Relaxed point defects in AgMg2AlS4 (I-42m)

Each is one defect in a periodic cell, named by the atoms that it adds and removes. Nearby atoms may have rearranged, and its site needn't be the most stable one. Unless it was free, the lattice is the bulk crystal's, which may come from another functional.

One S vacancy (Ag6Al6Mg12S23, charge +2), relaxed in r2SCAN:
47
Lattice="2.8591 -8.5773 -5.3743 2.8591 8.5773 -5.3743 8.5773 -2.8591 5.3743" pbc="T T T"
Mg 5.751 -2.898 -8.103
S 7.034 -4.433 -6.754
S 4.456 -1.257 -6.791
S 10.106 -1.344 -6.721
S 4.386 4.372 -6.729
Al 5.751 -5.675 -5.405
Ag 8.579 -2.956 -5.408
Ag 2.893 -2.795 -5.327
Al 5.317 -0.4 -4.99
S 4.539 -4.32 -4.059
S 7.044 -1.335 -4.054
S 12.711 -1.32 -4.127
S 10.129 1.244 -4.065
S 6.969 4.404 -4.073
S 4.393 6.983 -4.145
S 7.058 -6.906 -4.039
S 10.162 -4.404 -4.05
S 4.343 1.293 -4.036
Mg 6.155 -8.903 -3.189
Mg 2.556 -5.27 -3.211
Mg 11.393 -2.8 -2.704
Mg 5.74 2.818 -2.677
Mg 11.398 2.863 -2.688
Mg 8.589 5.661 -2.676
Mg 8.662 -5.692 -2.65
Mg 5.792 -2.855 -2.556
Mg 2.786 0.027 -2.575
Mg 8.566 0.02 -2.647
S 9.906 -7.269 -1.264
S 7.361 -4.153 -1.29
S 4.161 -1.55 -1.293
S 9.863 -1.548 -1.314
S 7.262 1.544 -1.299
S 1.534 1.614 -1.26
S 9.855 4.115 -1.319
Al 8.542 -8.599 -0.068
Al 2.837 -2.907 -0.074
Al 8.61 -2.83 0.04
Ag 11.358 0.023 -0.017
Al 8.564 2.842 0.017
Ag 5.72 0.007 0.068
Ag 6.018 -5.425 0.389
S 9.861 1.564 1.339
S 9.893 -4.146 1.363
S 7.271 -1.575 1.355
Mg 8.566 0.009 2.694
Ag 8.55 -2.88 5.285

One S vacancy (Ag6Al6Mg12S23, charge -2), loosely relaxed in r2SCAN:
47
Lattice="2.8591 -8.5773 -5.3743 2.8591 8.5773 -5.3743 8.5773 -2.8591 5.3743" pbc="T T T"
Ag 5.742 -0.036 -10.613
Mg 5.7 -2.774 -8.036
Mg 5.961 2.484 -7.554
S 6.977 -4.362 -6.674
S 4.288 -1.38 -6.655
S 10.224 -1.363 -6.7
S 4.501 4.446 -6.661
Ag 8.337 2.172 -6.091
Al 5.511 0.385 -5.662
Al 5.702 -5.7 -5.357
Ag 2.932 2.859 -5.379
Ag 2.885 -3.024 -5.324
Ag 8.506 -2.727 -5.3
Al 11.471 -0.033 -5.349
Al 5.756 5.727 -5.299
S 7.136 -7.019 -4.231
S 6.873 -1.091 -4.207
S 10.117 -4.393 -4.064
S 10.146 1.294 -4.087
S 7.072 4.324 -4.12
S 12.814 -1.242 -3.983
S 4.399 -4.544 -3.932
S 4.301 1.321 -3.875
S 4.543 7.086 -3.91
Mg 5.712 -2.78 -2.811
Mg 8.537 -0.003 -2.793
Mg 8.477 -5.686 -2.678
Mg 11.482 -2.828 -2.685
Mg 11.474 2.789 -2.691
Mg 5.679 2.901 -2.673
Mg 2.778 -0.019 -2.614
Mg 5.861 -8.304 -2.508
S 9.82 -7.275 -1.353
S 7.248 -4.053 -1.356
S 7.323 1.61 -1.367
S 4.147 -1.568 -1.316
S 9.874 -1.513 -1.349
S 1.501 1.589 -1.286
S 9.934 4.147 -1.306
Ag 5.823 -0.057 -0.108
Al 8.594 -2.844 -0.045
Al 8.577 2.892 0.003
S 9.86 -4.168 1.306
S 7.325 -1.561 1.331
S 9.887 1.602 1.313
Mg 5.748 -2.927 2.639
Mg 8.578 0.052 2.691

One S vacancy (Ag6Al6Mg12S23, charge +1, atomic moments summing to 0.4 μB), relaxed in r2SCAN:
47
Lattice="2.8591 -8.5773 -5.3743 2.8591 8.5773 -5.3743 8.5773 -2.8591 5.3743" pbc="T T T"
Mg 5.725 -2.913 -8.087
S 4.549 -1.16 -6.918
S 4.391 4.383 -6.753
S 7.036 -4.447 -6.749
S 10.118 -1.321 -6.748
Al 5.772 -5.717 -5.408
Ag 8.566 -2.921 -5.404
Al 5.697 5.656 -5.435
Ag 3.081 -2.614 -5.24
Al 5.035 -0.675 -4.789
S 12.672 -1.327 -4.156
S 10.135 -4.414 -4.063
S 7.074 -1.313 -4.099
S 4.357 1.337 -4.07
S 10.122 1.25 -4.074
S 6.977 4.396 -4.059
S 4.375 6.947 -4.143
S 7.084 -6.902 -4.004
S 4.549 -4.421 -4.038
Mg 6.192 -8.954 -3.279
Mg 2.534 -5.3 -3.229
Mg 11.384 -2.821 -2.708
Mg 2.865 -0.021 -2.667
Mg 8.543 -0.005 -2.687
Mg 5.719 2.794 -2.7
Mg 11.376 2.862 -2.685
Mg 8.591 5.656 -2.667
Mg 8.662 -5.662 -2.596
Mg 5.734 -2.767 -2.649
S 7.303 -4.086 -1.322
S 9.858 -1.541 -1.324
S 7.269 1.541 -1.315
S 1.586 1.554 -1.283
S 9.85 4.114 -1.298
S 9.957 -7.209 -1.2
S 4.17 -1.528 -1.199
Al 8.545 -8.57 -0.091
Al 8.579 -2.805 0.025
Ag 11.38 0.015 -0.01
Al 8.552 2.83 0.025
Ag 5.763 0.04 0.122
Ag 6.03 -5.412 0.364
S 9.847 1.54 1.335
S 9.813 -4.135 1.359
S 7.28 -1.558 1.393
Mg 8.586 0.011 2.753
Ag 8.565 -2.871 5.3

One S vacancy (Ag6Al6Mg12S23, charge -1, atomic moments summing to 0.4 μB), loosely relaxed in r2SCAN:
47
Lattice="2.8591 -8.5773 -5.3743 2.8591 8.5773 -5.3743 8.5773 -2.8591 5.3743" pbc="T T T"
Ag 5.705 0.009 -10.673
Mg 5.75 -2.766 -8.005
S 10.158 -1.268 -6.776
S 4.448 4.41 -6.757
S 7.049 -4.379 -6.701
S 4.56 -1.117 -6.648
Ag 7.645 1.832 -5.9
Al 5.752 -5.676 -5.381
Ag 2.948 -2.77 -5.442
Ag 8.61 -2.785 -5.368
Ag 2.906 2.903 -5.357
Al 5.709 5.687 -5.356
Al 5.854 0.161 -5.189
S 10 1.329 -4.232
S 7.052 4.3 -4.191
S 7.1 -6.97 -4.119
S 4.429 -4.39 -4.088
S 10.194 -4.369 -4.036
S 12.762 -1.21 -4.01
S 4.483 7.057 -4.008
S 7.001 -1.383 -3.934
S 4.319 1.299 -3.924
Mg 8.59 -5.661 -2.67
Mg 8.584 0.003 -2.724
Mg 5.73 2.864 -2.711
Mg 5.675 -8.343 -2.632
Mg 3.101 -5.833 -2.571
Mg 5.716 -2.938 -2.593
Mg 11.492 -2.798 -2.649
Mg 2.797 -0.029 -2.611
S 9.904 4.166 -1.351
S 9.899 -7.251 -1.321
S 4.141 -1.578 -1.29
S 9.889 -1.528 -1.298
S 1.545 1.6 -1.286
S 7.328 1.597 -1.323
S 7.273 -4.211 -1.241
Al 8.572 -8.558 -0.023
Al 8.58 -2.871 -0.024
Ag 5.767 -0.019 -0.044
Al 8.611 2.898 0.005
S 9.881 -4.163 1.314
S 7.314 -1.557 1.325
S 9.913 1.633 1.355
Mg 8.533 -5.779 2.585
Mg 5.69 -2.905 2.593
Mg 8.595 0.034 2.683

One Mg vacancy (Ag6Al6Mg11S24, charge -2), relaxed in r2SCAN:
47
Lattice="2.8591 -8.5773 -5.3743 2.8591 8.5773 -5.3743 8.5773 -2.8591 5.3743" pbc="T T T"
Mg 5.727 -2.832 -8.07
Mg 8.514 0.074 -8.031
S 7.032 -4.427 -6.734
S 4.413 -1.309 -6.691
S 10.125 -1.265 -6.729
S 6.962 1.302 -6.714
S 4.466 4.418 -6.714
Al 5.7 -5.669 -5.358
Ag 8.577 -2.837 -5.397
Al 5.768 0.01 -5.415
Ag 8.504 2.793 -5.416
Ag 2.94 2.904 -5.425
Al 5.668 5.698 -5.403
Ag 2.911 -2.937 -5.33
Ag 14.251 -2.788 -5.32
Al 11.452 -0.042 -5.338
S 7.028 -7.001 -4.067
S 10.132 1.297 -4.051
S 4.427 7.039 -4.057
S 4.422 -4.48 -4.043
S 10.144 -4.418 -4.047
S 7.003 -1.314 -4.023
S 12.729 -1.253 -4.038
S 4.432 1.259 -4.047
S 7.014 4.45 -4.042
Mg 8.563 -5.714 -2.68
Mg 5.657 -2.926 -2.732
Mg 11.498 -2.804 -2.722
Mg 2.87 -0.023 -2.689
Mg 8.591 -0.016 -2.697
Mg 5.724 2.852 -2.73
Mg 8.566 5.725 -2.67
Mg 11.488 2.795 -2.641
S 9.846 -7.286 -1.333
S 7.269 -4.153 -1.308
S 4.163 -1.57 -1.315
S 9.879 -1.571 -1.303
S 1.592 1.565 -1.347
S 7.288 1.564 -1.329
S 9.874 4.145 -1.331
Al 8.581 -2.872 0.003
Ag 5.71 -0.007 -0.002
Al 8.578 2.868 0
S 9.868 -4.169 1.322
S 7.293 -1.568 1.334
S 9.863 1.568 1.326
Mg 8.58 0.007 2.718

One Al vacancy (Ag6Al5Mg12S24, charge -3), relaxed in r2SCAN:
47
Lattice="2.8591 -8.5773 -5.3743 2.8591 8.5773 -5.3743 8.5773 -2.8591 5.3743" pbc="T T T"
Ag 5.7 -0.016 -10.661
Mg 5.649 -2.799 -8.003
S 4.419 -1.278 -6.75
S 7.006 1.275 -6.765
S 7.012 -4.393 -6.689
S 10.13 -1.301 -6.721
S 4.42 4.406 -6.701
Al 5.712 -5.674 -5.381
Al 11.397 -0.012 -5.373
Al 5.72 5.685 -5.371
Ag 8.492 -2.785 -5.2
Ag 2.951 2.795 -5.173
S 7.041 -7 -4.103
S 4.409 -4.391 -4.076
S 10.132 -4.424 -4.092
S 7.003 -1.279 -3.987
S 12.697 -1.271 -4.048
S 4.436 1.27 -3.977
S 10.135 1.294 -4.044
S 7.028 4.409 -4.046
S 4.444 6.981 -4.05
Mg 5.668 -8.501 -2.669
Mg 2.941 -5.767 -2.655
Mg 8.57 -5.694 -2.707
Mg 5.79 -2.816 -2.737
Mg 8.541 -0.094 -2.719
Mg 2.92 0.067 -2.699
Mg 5.633 2.816 -2.727
Mg 11.451 2.836 -2.69
Mg 8.565 5.716 -2.693
Mg 11.474 -2.92 -2.636
S 7.308 1.581 -1.351
S 9.829 -7.301 -1.344
S 7.307 -4.164 -1.285
S 4.146 -1.6 -1.312
S 9.91 -1.553 -1.282
S 1.525 1.566 -1.279
S 9.88 4.153 -1.325
Ag 5.655 -5.8 -0.196
Ag 11.47 -5.661 -0.226
Ag 5.742 -0.011 -0.077
Al 8.627 -2.864 0.005
Al 8.568 2.85 -0.008
S 7.299 -1.57 1.328
S 9.866 1.561 1.299
S 9.882 -4.159 1.356
Mg 8.593 0.016 2.693

One Al vacancy (Ag6Al5Mg12S24, charge -2, atomic moments summing to 0.7 μB), relaxed in r2SCAN:
47
Lattice="2.8591 -8.5773 -5.3743 2.8591 8.5773 -5.3743 8.5773 -2.8591 5.3743" pbc="T T T"
Ag 5.707 -0.008 -10.677
Mg 5.66 -2.793 -8.006
Mg 5.772 2.804 -8.037
S 7.025 1.281 -6.767
S 7.011 -4.401 -6.695
S 4.443 -1.26 -6.726
S 10.127 -1.295 -6.715
S 4.42 4.398 -6.698
Al 5.71 -5.69 -5.383
Al 11.405 -0.005 -5.375
Al 5.716 5.682 -5.367
Ag 8.482 -2.782 -5.256
Ag 2.95 2.777 -5.217
S 7.033 -7.006 -4.099
S 4.4 -4.405 -4.078
S 10.124 -4.405 -4.079
S 12.699 -1.276 -4.052
S 10.136 1.304 -4.051
S 4.436 6.981 -4.054
S 7.017 -1.268 -3.969
S 4.449 1.253 -3.977
S 7.028 4.405 -4.047
Mg 5.676 -8.526 -2.687
Mg 8.563 -5.704 -2.706
Mg 5.732 -2.819 -2.731
Mg 2.899 0.033 -2.697
Mg 8.565 -0.038 -2.69
Mg 5.669 2.82 -2.709
Mg 8.565 5.716 -2.689
Mg 11.487 -2.911 -2.636
S 9.84 -7.291 -1.34
S 7.282 -4.152 -1.316
S 4.136 -1.594 -1.308
S 9.907 -1.56 -1.289
S 1.535 1.561 -1.297
S 7.304 1.583 -1.325
S 9.881 4.155 -1.321
Ag 5.667 -5.792 -0.169
Ag 11.49 -5.663 -0.201
Ag 5.735 -0.016 -0.056
Al 8.605 -2.866 -0.002
Al 8.577 2.862 0.004
S 9.878 -4.164 1.331
S 7.292 -1.574 1.325
S 9.88 1.557 1.307
Mg 8.593 -5.733 2.687
Mg 8.585 0.009 2.69

One interstitial S atom (Ag6Al6Mg12S25, charge -2), loosely relaxed in r2SCAN:
49
Lattice="2.8591 -8.5773 -5.3743 2.8591 8.5773 -5.3743 8.5773 -2.8591 5.3743" pbc="T T T"
Mg 5.767 2.924 -7.952
Mg 5.816 -2.796 -7.912
Mg 8.602 -0.035 -7.876
S 10.268 -1.381 -6.7
S 4.324 4.443 -6.699
S 4.459 -1.233 -6.589
S 7.019 1.313 -6.565
S 7.077 -4.395 -6.533
Al 5.621 -5.696 -5.352
Ag 2.864 -2.841 -5.373
Al 5.572 5.785 -5.395
Ag 3.065 -8.336 -5.268
Ag 8.639 -2.747 -5.261
Ag 2.835 2.873 -5.305
Al 5.724 0.042 -5.243
S 6.885 4.491 -4.198
S 10.215 1.212 -4.097
S 6.728 -7.025 -3.976
S 4.396 -4.356 -4.012
S 10.281 -4.22 -3.973
S 4.393 1.314 -3.955
S 7.023 -1.234 -3.91
S 12.81 -1.245 -3.911
S 4.45 7.084 -3.946
Mg 8.783 -5.956 -3.009
Mg 2.715 0.065 -2.693
Mg 5.687 2.948 -2.685
Mg 5.78 -2.911 -2.617
Mg 8.582 0.136 -2.586
Mg 11.281 2.899 -2.631
Mg 11.463 -2.734 -2.539
Mg 8.559 5.254 -2.517
S 7.937 2.412 -2.084
S 7.406 -4.307 -1.466
S 3.986 -1.633 -1.482
S 1.489 1.738 -1.444
S 9.942 -7.309 -1.246
S 9.781 -1.519 -1.2
S 10.163 4.274 -0.965
Ag 5.427 -0.299 -0.155
Al 8.689 -8.634 0.015
Ag 5.807 -5.648 0.014
Al 8.516 -3.004 0.007
Al 8.603 2.826 0.107
S 7.07 1.201 0.656
S 9.866 -4.228 1.332
S 7.162 -1.996 1.423
S 10.093 1.657 1.457
Mg 8.371 0.055 2.375

One interstitial S atom (Ag6Al6Mg12S25, charge -1, atomic moments summing to 0.7 μB), loosely relaxed in r2SCAN:
49
Lattice="2.8591 -8.5773 -5.3743 2.8591 8.5773 -5.3743 8.5773 -2.8591 5.3743" pbc="T T T"
Mg 5.829 -2.791 -7.884
Mg 8.522 -0.006 -7.889
S 10.203 -1.295 -6.677
S 4.371 4.413 -6.65
S 4.461 -1.227 -6.6
S 6.994 1.344 -6.552
S 7.075 -4.41 -6.53
Al 5.602 -5.708 -5.372
Ag 3.02 -8.407 -5.318
Ag 8.628 -2.763 -5.271
Ag 2.865 2.848 -5.291
Al 5.642 5.735 -5.346
Al 5.716 0.043 -5.242
S 10.224 1.294 -4.088
S 6.964 4.459 -4.074
S 6.72 -7.025 -3.971
S 4.379 -4.358 -4.045
S 10.306 -4.186 -3.982
S 12.807 -1.211 -3.991
S 4.443 7.056 -3.97
S 7.017 -1.261 -3.943
S 4.393 1.294 -3.929
Mg 8.724 -5.848 -3.049
Mg 2.738 0.032 -2.658
Mg 8.672 0.006 -2.688
Mg 5.66 2.93 -2.669
Mg 2.903 -5.657 -2.61
Mg 5.752 -2.91 -2.644
Mg 11.519 -2.705 -2.558
Mg 11.402 2.892 -2.63
Mg 8.564 5.51 -2.518
S 7.771 2.088 -1.866
S 7.384 -4.274 -1.466
S 1.476 1.714 -1.452
S 9.906 -7.277 -1.383
S 4.022 -1.648 -1.42
S 9.835 -1.535 -1.204
S 10.072 4.248 -1.104
Ag 11.42 -5.734 -0.07
Al 8.676 -8.554 -0.024
Ag 5.798 -5.631 0.013
Al 8.553 -3.006 -0.02
Al 8.668 2.895 0.159
Ag 5.3 -0.469 0.271
S 7.012 1.255 0.543
S 9.901 -4.225 1.312
S 7.237 -1.911 1.402
S 10.119 1.679 1.436
Mg 8.446 0.094 2.329

One interstitial Ag atom (Ag7Al6Mg12S24, charge +1), relaxed in r2SCAN:
49
Lattice="2.8591 -8.5773 -5.3743 2.8591 8.5773 -5.3743 8.5773 -2.8591 5.3743" pbc="T T T"
Mg 5.76 -2.831 -8.029
Mg 8.533 0.02 -7.945
S 4.467 -1.256 -6.702
S 10.177 -1.266 -6.701
S 4.361 4.369 -6.66
S 7.046 -4.384 -6.64
S 6.999 1.348 -6.64
Ag 2.928 -2.866 -5.478
Ag 8.621 -2.804 -5.359
Al 5.667 5.639 -5.361
Ag 2.936 -8.528 -5.309
Al 5.713 -5.632 -5.327
Al 5.73 0.024 -5.345
Ag 2.84 2.812 -5.319
S 10.214 -4.377 -4.079
S 10.225 1.335 -4.117
S 7.02 4.419 -4.05
S 4.404 -4.362 -4.04
S 7.056 -1.251 -4.033
S 12.781 -1.261 -4.049
S 4.426 1.282 -4.007
S 4.476 7.02 -4.03
S 6.94 -6.819 -3.826
Mg 8.708 0.02 -2.787
Mg 2.871 -5.683 -2.665
Mg 5.835 -2.892 -2.731
Mg 11.499 -2.82 -2.692
Mg 2.843 -0.028 -2.733
Mg 5.661 2.908 -2.704
Mg 8.742 -5.656 -2.637
Mg 8.539 5.677 -2.632
S 7.485 1.773 -1.506
S 9.955 -7.309 -1.361
S 4.076 -1.747 -1.45
S 7.338 -4.161 -1.314
S 9.892 -1.564 -1.325
S 1.671 1.555 -1.273
S 9.998 4.238 -1.31
Ag 7.13 -0.015 -0.052
Al 8.65 -8.566 -0.023
Ag 5.747 -5.69 0.001
Al 8.682 -2.937 -0.005
Al 8.715 2.961 0.004
Ag 4.428 -0.016 0.07
S 9.96 -4.237 1.282
S 9.917 1.593 1.338
S 7.457 -1.739 1.487
Mg 8.617 -5.713 2.685
Mg 8.711 -0.007 2.751

One interstitial Mg atom (Ag6Al6Mg13S24, charge +2), relaxed in r2SCAN:
49
Lattice="2.8591 -8.5773 -5.3743 2.8591 8.5773 -5.3743 8.5773 -2.8591 5.3743" pbc="T T T"
Ag 5.723 0.024 -10.669
Mg 8.558 0.016 -8.062
Mg 5.773 -2.847 -8.013
S 4.37 -1.306 -6.758
S 7.025 -4.465 -6.712
S 10.143 -1.248 -6.699
S 6.987 1.288 -6.702
S 4.434 4.44 -6.693
Ag 8.558 -2.829 -5.478
Ag 2.924 -2.88 -5.362
Al 5.668 -0.019 -5.441
Ag 8.521 2.837 -5.388
Ag 2.989 2.85 -5.397
Al 5.765 -5.739 -5.341
Al 5.723 5.711 -5.343
S 4.442 -4.452 -4.062
S 10.096 -4.353 -4.073
S 6.934 -1.354 -4.137
S 12.727 -1.243 -4.055
S 4.408 1.251 -4.059
S 10.164 1.36 -4.079
S 7.054 -7.009 -4.01
S 7.03 4.419 -4.03
S 4.421 7.002 -4.039
Mg 8.542 -0.009 -3.037
Mg 11.469 -2.829 -2.752
Mg 5.677 2.856 -2.752
Mg 2.872 -5.702 -2.686
Mg 8.588 -5.693 -2.681
Mg 5.703 -2.892 -2.696
Mg 2.887 -0.047 -2.669
Mg 11.45 2.87 -2.661
Mg 8.523 5.742 -2.652
S 9.773 -1.54 -1.358
S 7.361 1.553 -1.353
S 9.864 -7.217 -1.287
S 7.25 -4.182 -1.312
S 4.174 -1.607 -1.309
S 1.64 1.49 -1.254
S 9.903 4.224 -1.323
Al 8.578 -8.537 -0.004
Al 8.584 -3.012 0.01
Ag 5.593 -0.012 0.004
Mg 8.575 0.011 0
Al 8.574 3.029 -0.006
S 9.916 -4.192 1.328
S 9.788 1.565 1.343
S 7.391 -1.544 1.367
Mg 8.622 -0.003 3.034

One interstitial Mg atom (Ag6Al6Mg13S24, charge +1, atomic moments summing to 0.4 μB), relaxed in r2SCAN:
49
Lattice="2.8591 -8.5773 -5.3743 2.8591 8.5773 -5.3743 8.5773 -2.8591 5.3743" pbc="T T T"
Ag 5.724 0.019 -10.658
Mg 5.769 -2.849 -8.022
S 4.374 -1.291 -6.764
S 7.028 -4.463 -6.709
S 10.146 -1.247 -6.707
S 6.989 1.291 -6.704
S 4.424 4.432 -6.693
Ag 8.559 -2.815 -5.461
Ag 2.938 -2.876 -5.364
Al 5.67 -0.015 -5.434
Ag 8.521 2.841 -5.368
Ag 2.942 2.853 -5.366
Al 5.717 5.716 -5.356
Al 5.766 -5.733 -5.332
S 4.445 -4.444 -4.053
S 10.078 -4.338 -4.074
S 6.923 -1.36 -4.137
S 12.731 -1.244 -4.055
S 4.409 1.252 -4.064
S 10.169 1.356 -4.083
S 7.051 -7.012 -4.015
S 7.007 4.417 -4.039
S 4.428 7.001 -4.037
Mg 8.54 -0.015 -3.046
Mg 11.455 -2.824 -2.76
Mg 5.68 2.845 -2.753
Mg 5.7 -8.558 -2.696
Mg 2.871 -5.699 -2.69
Mg 8.599 -5.711 -2.693
Mg 5.702 -2.885 -2.679
Mg 2.876 -0.032 -2.683
Mg 11.441 2.872 -2.662
Mg 8.517 5.73 -2.671
S 9.744 -1.563 -1.384
S 7.397 1.58 -1.384
S 9.875 -7.23 -1.285
S 7.255 -4.2 -1.318
S 4.167 -1.584 -1.306
S 9.904 4.237 -1.326
S 1.639 1.493 -1.238
Al 8.581 -8.541 -0.004
Al 8.585 -3.029 0.021
Ag 5.647 -0.005 0.022
Mg 8.573 0.009 0.017
Al 8.578 3.046 0.007
S 9.931 -4.215 1.325
S 7.394 -1.591 1.384
S 9.786 1.597 1.36
Mg 8.627 -0.017 3.004

One interstitial Al atom (Ag6Al7Mg12S24, charge +3), relaxed in r2SCAN:
49
Lattice="2.8591 -8.5773 -5.3743 2.8591 8.5773 -5.3743 8.5773 -2.8591 5.3743" pbc="T T T"
Mg 8.316 0.02 -8.056
Mg 5.728 -2.873 -8.047
S 10.221 -1.204 -6.911
S 7.038 -4.48 -6.717
S 4.435 -1.279 -6.734
S 6.966 1.374 -6.671
S 4.414 4.419 -6.722
Al 5.732 -5.732 -5.442
Al 5.693 0.026 -5.398
Ag 2.909 2.882 -5.355
Ag 8.56 2.869 -5.37
Al 5.696 5.677 -5.379
Ag 14.252 -2.924 -5.296
Al 11.433 0.014 -5.318
Ag 8.361 -3.059 -5.124
Ag 3.052 -2.637 -5.127
S 4.459 -4.475 -4.097
S 10.203 -4.345 -4.067
S 12.743 -1.273 -4.098
S 7.037 -1.245 -4.093
S 4.391 1.262 -4.055
S 10.131 1.319 -4.112
S 6.985 4.385 -4.067
S 4.412 6.966 -4.058
S 7.106 -7.043 -3.894
Al 8.596 -8.564 -3.01
Mg 5.705 -2.812 -2.772
Mg 2.84 -5.686 -2.701
Mg 11.459 -2.781 -2.653
Mg 2.862 -0.053 -2.728
Mg 8.587 0.032 -2.71
Mg 5.711 2.804 -2.737
Mg 11.436 2.827 -2.687
Mg 8.568 5.445 -2.651
Mg 8.598 -5.418 -2.641
S 9.817 -7.343 -1.52
S 7.186 -4.055 -1.279
S 4.13 -1.612 -1.346
S 9.864 -1.493 -1.3
S 7.298 1.584 -1.317
S 9.921 4.086 -1.269
S 1.625 1.415 -1.217
Ag 5.698 -0.011 -0.355
Al 8.587 -2.818 -0.072
Al 8.601 2.834 0.043
S 9.787 -4.13 1.293
S 9.899 1.548 1.346
S 7.226 -1.507 1.487
Mg 8.86 -0.053 2.76

One interstitial Al atom (Ag6Al7Mg12S24, charge +2, atomic moments summing to 0.5 μB), relaxed in r2SCAN:
49
Lattice="2.8591 -8.5773 -5.3743 2.8591 8.5773 -5.3743 8.5773 -2.8591 5.3743" pbc="T T T"
Mg 5.73 -2.879 -8.065
Mg 8.32 0.051 -8.031
S 10.248 -1.18 -6.971
S 4.444 -1.25 -6.789
S 7.013 -4.472 -6.709
S 4.414 4.416 -6.688
S 6.933 1.387 -6.641
Al 5.669 0.023 -5.391
Ag 2.888 2.853 -5.376
Al 5.71 5.688 -5.359
Al 5.743 -5.711 -5.345
Ag 14.259 -2.919 -5.33
Ag 3.04 -2.659 -5.263
Ag 8.409 -3.005 -5.214
S 4.384 -4.404 -4.12
S 10.186 -4.353 -4.09
S 7.02 -1.266 -4.105
S 12.742 -1.252 -4.13
S 10.135 1.295 -4.123
S 4.365 1.245 -4.038
S 6.983 4.384 -4.041
S 4.421 6.981 -4.047
S 6.899 -6.798 -3.7
Mg 5.697 -2.836 -2.76
Mg 2.834 -5.671 -2.708
Mg 11.452 -2.77 -2.703
Mg 2.828 -0.074 -2.709
Mg 8.59 -0.001 -2.723
Mg 5.682 2.806 -2.725
Mg 11.445 2.807 -2.696
Mg 8.594 -5.391 -2.6
Mg 8.597 5.445 -2.632
S 9.798 -7.349 -1.576
S 4.128 -1.618 -1.351
S 7.297 1.567 -1.355
S 9.863 -1.53 -1.31
S 7.201 -4.013 -1.236
S 1.673 1.431 -1.172
S 9.923 4.038 -1.249
Ag 5.692 -0.011 -0.378
Al 8.578 -8.552 -0.018
Ag 5.716 -5.695 0.007
Al 8.603 -2.814 0.023
Al 8.582 2.796 0.046
S 9.853 -4.215 1.268
S 9.889 1.526 1.356
S 7.465 -1.714 1.682
Al 5.749 0.023 2.133
Mg 8.873 -0.055 2.829

S in place of one Ag atom (Ag5Al6Mg12S25, charge +1), relaxed in r2SCAN:
48
Lattice="2.8591 -8.5773 -5.3743 2.8591 8.5773 -5.3743 8.5773 -2.8591 5.3743" pbc="T T T"
Mg 5.667 -2.865 -8.127
S 6.971 -4.441 -6.764
S 4.42 -1.27 -6.773
S 10.13 -1.294 -6.753
S 6.994 1.304 -6.669
S 4.412 4.386 -6.706
Ag 8.566 -2.864 -5.422
Al 5.684 -0.007 -5.384
Al 5.789 -5.614 -5.275
Ag 8.581 2.84 -5.34
S 3.336 -8.051 -4.991
S 4.417 -4.356 -4.054
S 10.119 -4.436 -4.114
S 6.998 -1.311 -4.099
S 12.75 -1.193 -4.126
S 10.133 1.25 -4.05
S 4.493 7 -4.096
S 7.034 -6.995 -4.044
S 4.357 1.252 -4.041
S 6.983 4.385 -4.038
Mg 11.415 -2.881 -2.768
Mg 5.703 -8.527 -2.682
Mg 2.913 -5.694 -2.679
Mg 8.589 -5.675 -2.698
Mg 5.753 -2.838 -2.678
Mg 2.861 -0.13 -2.723
Mg 8.546 -0.039 -2.7
Mg 5.704 2.791 -2.691
Mg 11.385 2.835 -2.655
Mg 8.578 5.625 -2.642
S 9.872 -1.604 -1.359
S 9.876 -7.239 -1.334
S 7.266 -4.172 -1.316
S 4.171 -1.581 -1.309
S 7.234 1.485 -1.316
S 9.861 4.094 -1.285
S 1.518 1.557 -1.151
Al 8.52 -8.526 -0.102
Al 2.894 -2.931 -0.055
Ag 11.446 -5.646 -0.039
Al 8.578 -2.883 -0.014
Ag 11.409 -0.03 -0.028
Al 8.551 2.81 -0.048
Ag 5.723 -0.053 0.051
S 9.836 -4.193 1.329
S 7.266 -1.64 1.343
S 9.834 1.503 1.317
Mg 8.45 0.011 2.624

S in place of one Mg atom (Ag6Al6Mg11S25, charge +2), loosely relaxed in r2SCAN:
48
Lattice="2.8591 -8.5773 -5.3743 2.8591 8.5773 -5.3743 8.5773 -2.8591 5.3743" pbc="T T T"
Mg 5.721 -2.884 -8.052
Mg 8.633 -0.076 -7.998
S 4.48 -1.261 -6.71
S 6.962 -4.422 -6.608
S 10.231 -1.336 -6.612
S 7.177 1.234 -6.55
S 4.294 4.421 -6.608
Al 5.719 -5.897 -5.482
Ag 8.575 -2.851 -5.307
Al 5.745 0.003 -5.322
Ag 8.649 2.831 -5.298
Al 5.711 5.696 -5.346
S 4.176 -4.535 -4.19
S 10.218 -4.357 -4.052
S 12.999 -1.115 -4.148
S 4.423 1.316 -4.061
S 6.971 -7.038 -4.044
S 6.965 -1.356 -4.006
S 10.189 1.258 -4.011
S 7.011 4.405 -4.047
S 4.438 6.989 -4.005
S 2.875 -5.673 -2.977
Mg 8.578 -5.657 -2.792
Mg 2.862 -0.027 -2.766
Mg 8.531 -0.014 -2.678
Mg 5.69 2.88 -2.661
Mg 5.671 -2.88 -2.612
Mg 11.475 -2.833 -2.625
S 9.903 -7.218 -1.435
S 7.257 -4.196 -1.351
S 1.508 1.506 -1.416
S 4.086 -1.594 -1.344
S 9.877 -1.557 -1.334
S 7.271 1.591 -1.321
S 9.873 4.201 -1.317
Ag 11.372 -5.576 -0.156
Al 8.581 -8.413 -0.117
Ag 0.089 -0.112 -0.054
Ag 5.673 0.004 -0.065
Al 8.552 -2.869 -0.048
Ag 11.376 0.01 0.036
Al 8.58 2.884 -0.021
S 7.247 -1.565 1.24
S 9.845 -4.159 1.284
S 9.881 1.585 1.297
Mg 5.732 -2.853 2.641
Mg 8.555 -0.017 2.576
Mg 8.557 -5.667 2.689
